Relaxed structures: Pm-3n V3Sn(110) on P-6m2 WC(11-20)

2 cells of V3Sn(110) on 5 of WC(11-20), with [001] along [1-100]; the film is strained by +2.1% and +1.6% in the plane and −1.9% along its normal. The learned potential PET-MAD placed the film on the substrate, for up to three pairs of terminations. DFT then relaxed up to 6 Å on each side of the interface, with the rest of the substrate held and the rest of the film rigid, and the same atoms of each slab alone.

The interface (40 C, 16 Sn, 48 V and 40 W atoms), relaxed in r2SCAN+rVV10:
144
Lattice="0 5.0315 0 -14.1644 0 0 0 0 38.4" pbc="T T F"
W -11.332 2.423 7.231
W -8.499 2.423 7.231
W -5.666 2.423 7.231
W -2.833 2.423 7.231
W 0 2.423 7.231
C -12.747 0.961 7.263
C -9.914 0.961 7.263
C -7.081 0.961 7.263
C -4.248 0.961 7.263
C -1.415 0.961 7.263
W -11.331 0.006 8.528
W -8.498 0.006 8.528
W -5.665 0.006 8.528
W -2.832 0.006 8.528
W 0.001 0.006 8.528
C -12.749 3.365 8.559
C -9.916 3.365 8.559
C -7.083 3.365 8.559
C -4.25 3.365 8.559
C -1.417 3.365 8.559
C -12.75 0.836 10.029
C -9.917 0.836 10.029
C -7.084 0.836 10.029
C -4.251 0.836 10.029
C -1.418 0.836 10.029
W -11.332 2.526 10.029
W -8.499 2.526 10.029
W -5.666 2.526 10.029
W -2.833 2.526 10.029
W 0 2.526 10.029
W -11.331 0 11.473
W -8.498 0 11.473
W -5.665 0 11.473
W -2.832 0 11.473
W 0.001 0 11.473
C -12.75 3.351 11.478
C -9.917 3.351 11.478
C -7.084 3.351 11.478
C -4.252 3.351 11.478
C -1.419 3.351 11.478
C -12.744 0.84 12.917
C -9.912 0.847 12.929
C -7.084 0.844 12.926
C -4.251 0.843 12.923
C -1.419 0.841 12.916
W -11.329 2.518 12.932
W -8.499 2.52 12.94
W -5.665 2.52 12.932
W -2.835 2.516 12.93
W -0.002 2.514 12.922
W -11.334 0.007 14.374
W -8.494 0.01 14.385
W -5.658 0.009 14.377
C -12.749 3.35 14.369
C -1.425 3.349 14.38
C -9.909 3.365 14.406
C -7.084 3.362 14.387
C -4.245 3.356 14.395
W -2.835 5.025 14.361
W -0.006 5.023 14.351
C -12.759 0.845 15.793
C -4.248 0.836 15.839
C -1.421 0.814 15.812
C -7.044 0.859 15.821
W -11.346 2.53 15.847
W -5.66 2.528 15.834
W -0.021 2.487 15.819
C -9.924 0.894 15.904
W -8.49 2.536 15.874
W -2.832 2.513 15.855
C -12.85 3.299 17.198
W -14.153 4.967 17.232
W -11.428 4.996 17.211
W -8.423 4.998 17.212
W -2.802 4.987 17.227
W -5.63 0.025 17.311
C -7.017 3.398 17.275
C -1.419 3.309 17.417
C -9.93 3.441 17.39
C -4.233 3.381 17.444
V -9.949 1.599 18.23
V -5.734 2.368 18.5
V -2.895 2.219 18.553
V -0.181 2.171 18.639
V -11.87 2.902 18.796
V -8.093 2.93 18.983
V -1.165 4.467 19.395
V -10.054 4.29 19.54
V -7.67 0.492 19.566
V -3.845 4.085 19.64
V -12.373 0.677 19.786
V -5.037 1.119 20.384
Sn -9.812 1.642 20.914
Sn -2.46 1.237 20.997
Sn -13.34 3.404 20.972
Sn -6.195 3.686 20.976
V -1.841 3.749 21.739
V -14.066 0.893 21.752
V -7.077 1.238 21.78
V -8.808 4.097 21.772
V -11.522 5.027 22.497
V -4.423 0.025 22.614
V -4.378 2.482 22.682
V -11.516 2.501 22.778
V -8.858 1.251 23.514
V -7.103 3.8 23.548
V -0.036 3.783 23.502
V -1.744 1.247 23.578
Sn -13.279 1.262 24.347
Sn -6.197 1.262 24.347
Sn -9.739 3.776 24.34
Sn -2.657 3.776 24.34
V -10.628 1.261 25.157
V -3.546 1.261 25.157
V -12.383 3.779 25.158
V -5.301 3.779 25.158
V -7.973 0.003 26.052
V -0.891 0.003 26.052
V -7.974 2.519 26.052
V -0.892 2.519 26.052
V -12.38 1.261 26.959
V -5.298 1.261 26.959
V -10.639 3.78 26.955
V -3.557 3.78 26.955
Sn -9.736 1.262 27.727
Sn -2.653 1.262 27.727
Sn -13.287 3.777 27.722
Sn -6.204 3.777 27.722
V -7.153 1.264 28.628
V -0.07 1.264 28.628
V -8.787 3.779 28.63
V -1.705 3.779 28.63
V -11.509 0 29.384
V -4.427 0 29.384
V -11.515 2.521 29.387
V -4.433 2.521 29.387
V -8.861 1.262 30.296
V -1.779 1.262 30.296
V -14.153 3.771 30.295
V -7.07 3.771 30.295
Sn -13.267 1.256 31.187
Sn -6.185 1.256 31.187
Sn -9.754 3.778 31.187
Sn -2.671 3.778 31.187

The strained slab of Pm-3n V3Sn(110) alone (16 Sn and 48 V atoms), relaxed in r2SCAN+rVV10:
64
Lattice="0 5.0315 0 -14.1644 0 0 0 0 25.92" pbc="T T F"
V -3.929 1.139 6.604
V -11 1.178 6.607
V -12.676 3.684 6.586
V -5.586 3.672 6.588
V -7.974 2.638 7.429
V -0.887 2.641 7.425
V -7.968 4.724 7.43
V -0.89 4.721 7.426
V -12.421 1.168 7.935
V -5.339 1.159 7.949
V -10.654 3.677 8.009
V -3.572 3.687 8.011
Sn -9.743 1.161 9.03
Sn -2.66 1.169 9.027
Sn -13.165 3.683 9.169
Sn -6.082 3.675 9.17
V -8.793 3.678 9.8
V -1.714 3.684 9.802
V -7.082 1.159 9.858
V 0.001 1.167 9.857
V -11.422 2.407 10.818
V -4.338 2.407 10.821
V -11.422 4.954 10.822
V -4.338 4.954 10.816
V -8.777 1.164 11.6
V -1.696 1.164 11.599
V -14.105 3.681 11.678
V -7.022 3.682 11.678
Sn -13.207 1.165 12.447
Sn -6.125 1.165 12.447
Sn -9.667 3.679 12.44
Sn -2.584 3.679 12.44
V -10.556 1.164 13.257
V -3.474 1.164 13.257
V -12.31 3.682 13.258
V -5.228 3.682 13.258
V -7.901 2.423 14.152
V -0.819 2.423 14.152
V -7.901 4.938 14.152
V -0.818 4.938 14.152
V -12.307 1.164 15.058
V -5.225 1.164 15.058
V -10.567 3.683 15.055
V -3.485 3.683 15.055
Sn -9.663 1.166 15.826
Sn -2.581 1.166 15.826
Sn -13.214 3.68 15.822
Sn -6.132 3.68 15.822
V -14.162 1.167 16.728
V -7.08 1.167 16.728
V -8.715 3.682 16.73
V -1.633 3.682 16.73
V -11.443 2.424 17.487
V -4.361 2.424 17.487
V -11.437 4.935 17.484
V -4.355 4.935 17.484
V -8.789 1.165 18.396
V -1.706 1.165 18.396
V -14.08 3.675 18.395
V -6.998 3.675 18.395
Sn -13.195 1.159 19.287
Sn -6.113 1.159 19.287
Sn -9.681 3.681 19.287
Sn -2.599 3.681 19.287
